Relaxed structures: P42/mnm SnO2(110) on Fddd InOF(011)

2 cells of SnO2(110) on 1 of InOF(011), with [001] along [01-1]; the film is strained by +4.8% and +3.1% in the plane and −1.1% along its normal. The learned potential PET-MAD placed the film on the substrate, for up to three pairs of terminations. DFT then relaxed up to 6 Å on each side of the interface, with the rest of the substrate held and the rest of the film rigid, and the same atoms of each slab alone.

The interface (24 F, 24 In, 72 O and 24 Sn atoms), relaxed in r2SCAN+rVV10:
144
Lattice="6.6107 0 0 0 7.0449 0 0 0 53.76" pbc="T T F"
F 4.369 3.369 7.458
O 3.788 6.985 8.113
O 0.454 5.308 8.155
F 6.495 1.102 8.389
In 4.928 5.231 8.54
In 1.721 6.915 8.628
In 4.474 1.783 8.983
In 1.112 3.582 9.203
F 2.927 4.697 9.227
O 2.282 1.841 9.392
O 5.631 3.491 9.659
F 5.237 6.237 10.41
F 1.619 6.456 10.664
O 4.402 1.729 11.262
O 1.199 3.531 11.365
In 2.31 1.734 11.728
In 5.63 3.465 11.792
F 0.316 1.062 12.099
F 3.765 4.471 12.083
In 1.816 5.255 12.443
In 5.092 7.03 12.378
O 2.958 0 12.824
O 6.263 5.284 12.824
F 2.385 2.642 13.711
F 5.69 2.642 13.711
O 5.117 0 14.597
O 1.812 5.284 14.597
In 2.972 0 15.008
In 6.277 5.284 15.008
F 1.054 0.881 15.332
F 4.359 4.403 15.332
In 5.746 1.761 15.655
In 2.441 3.522 15.655
O 3.601 1.761 16.067
O 0.296 3.522 16.067
F 3.028 6.164 16.953
F 6.333 6.164 16.953
O 5.76 1.761 17.839
O 2.455 3.522 17.839
In 3.615 1.761 18.251
In 0.31 3.522 18.251
F 1.697 0.881 18.574
F 5.002 4.403 18.574
In 6.389 0 18.898
In 3.084 5.284 18.898
O 4.244 0 19.309
O 0.939 5.284 19.309
F 0.366 2.642 20.195
F 3.671 2.642 20.195
O 3.074 5.319 21.015
O 6.377 0.03 21.15
In 4.205 0.119 21.447
In 0.963 5.33 21.495
F 5.693 4.316 21.629
F 2.263 0.815 21.897
In 0.383 1.844 22.157
In 3.756 3.619 22.16
O 1.618 3.54 22.476
O 4.846 1.825 22.655
F 4.265 5.858 23.106
F 1.342 5.894 23.639
O 0.56 1.839 24.365
F 6.018 4.138 24.418
O 3.549 3.558 24.488
In 1.446 3.738 24.647
In 4.973 1.892 24.874
F 3.139 0.475 24.975
In 4.181 5.524 25.126
O 5.637 6.95 25.302
In 1.067 0.085 25.471
O 1.942 5.252 26.195
F 5.189 4.554 26.634
O 1.658 1.564 27.05
O 5.023 1.859 27.08
Sn 3.386 1.658 28.308
Sn 1.801 5.155 28.317
O 0.111 6.505 28.267
O 3.488 6.504 28.26
Sn 0.072 1.691 28.374
O 0.182 3.817 28.505
O 3.39 3.813 28.465
Sn 5.109 5.151 28.505
O 1.768 1.596 29.638
O 5.048 1.609 29.647
O 1.785 5.247 30.408
O 5.084 5.205 30.484
O 0.121 0.305 31.712
O 3.43 0.302 31.723
Sn 1.779 1.655 31.686
Sn 5.077 1.657 31.696
O 0.125 3.019 31.691
O 3.426 3.022 31.701
Sn 0.143 5.187 31.714
Sn 3.415 5.186 31.718
O 1.777 5.18 32.974
O 5.082 5.18 32.974
O 1.777 1.656 33.749
O 5.082 1.656 33.749
Sn 0.124 1.657 35.023
Sn 3.429 1.657 35.023
O 0.123 3.83 35.02
O 3.429 3.83 35.02
Sn 1.777 5.18 35.023
Sn 5.082 5.18 35.023
O 0.124 6.529 35.023
O 3.429 6.529 35.023
O 1.777 1.658 36.297
O 5.082 1.658 36.297
O 1.777 5.178 37.072
O 5.082 5.178 37.072
O 0.123 0.307 38.344
O 3.429 0.307 38.344
Sn 1.777 1.657 38.346
Sn 5.082 1.657 38.346
O 0.124 3.007 38.346
O 3.429 3.007 38.346
Sn 0.124 5.179 38.346
Sn 3.429 5.179 38.346
O 1.777 5.18 39.621
O 5.082 5.18 39.621
O 1.777 1.656 40.395
O 5.082 1.656 40.395
Sn 0.124 1.653 41.627
Sn 3.429 1.653 41.627
O 0.124 3.805 41.656
O 3.429 3.805 41.656
Sn 1.777 5.176 41.696
Sn 5.082 5.176 41.696
O 0.124 6.548 41.655
O 3.43 6.548 41.655
O 1.777 1.656 42.92
O 5.082 1.656 42.92
O 1.778 5.174 43.73
O 5.083 5.174 43.73
Sn 1.775 1.652 44.921
Sn 5.08 1.652 44.921
O 0.123 0.367 45.149
O 3.429 0.367 45.149
O 0.123 2.937 45.148
O 3.428 2.937 45.148
Sn 0.122 5.175 45.147
Sn 3.427 5.175 45.147
O 1.774 5.179 46.282
O 5.079 5.179 46.282

The strained slab of P42/mnm SnO2(110) alone (48 O and 24 Sn atoms), relaxed in r2SCAN+rVV10:
72
Lattice="6.6107 0 0 0 7.0449 0 0 0 33.6" pbc="T T F"
O 1.768 1.654 7.205
O 5.073 1.654 7.205
Sn 0.115 1.655 8.34
Sn 3.421 1.655 8.339
O 0.115 3.89 8.351
O 3.421 3.891 8.351
O 0.116 6.464 8.351
O 3.421 6.463 8.351
Sn 1.768 5.176 8.57
Sn 5.074 5.177 8.57
O 1.769 1.654 9.761
O 5.074 1.655 9.761
O 1.769 5.177 10.562
O 5.074 5.178 10.562
O 0.116 0.28 11.829
O 3.422 0.28 11.829
Sn 1.769 1.655 11.788
Sn 5.074 1.656 11.788
O 0.117 3.031 11.83
O 3.421 3.031 11.83
Sn 0.116 5.178 11.86
Sn 3.422 5.178 11.86
O 1.769 5.179 13.089
O 5.075 5.179 13.089
O 1.769 1.655 13.864
O 5.074 1.655 13.864
Sn 0.116 1.656 15.138
Sn 3.422 1.656 15.138
O 0.116 3.829 15.136
O 3.421 3.829 15.136
Sn 1.769 5.179 15.138
Sn 5.074 5.179 15.138
O 0.116 6.528 15.138
O 3.422 6.528 15.138
O 1.769 1.657 16.413
O 5.075 1.657 16.413
O 1.769 5.177 17.187
O 5.074 5.177 17.187
O 0.116 0.306 18.459
O 3.421 0.306 18.459
Sn 1.769 1.656 18.461
Sn 5.074 1.656 18.461
O 0.116 3.006 18.461
O 3.422 3.006 18.461
Sn 0.116 5.178 18.461
Sn 3.422 5.178 18.461
O 1.769 5.179 19.736
O 5.075 5.179 19.736
O 1.769 1.655 20.511
O 5.074 1.655 20.511
Sn 0.116 1.652 21.742
Sn 3.421 1.652 21.742
O 0.116 3.804 21.771
O 3.422 3.804 21.771
Sn 1.769 5.175 21.811
Sn 5.075 5.175 21.811
O 0.117 6.547 21.77
O 3.422 6.547 21.77
O 1.769 1.655 23.036
O 5.074 1.655 23.036
O 1.77 5.173 23.846
O 5.076 5.173 23.846
Sn 1.767 1.651 25.036
Sn 5.073 1.651 25.036
O 0.116 0.365 25.265
O 3.421 0.365 25.265
O 0.115 2.936 25.264
O 3.42 2.936 25.264
Sn 0.114 5.174 25.262
Sn 3.42 5.174 25.262
O 1.766 5.178 26.398
O 5.072 5.178 26.398
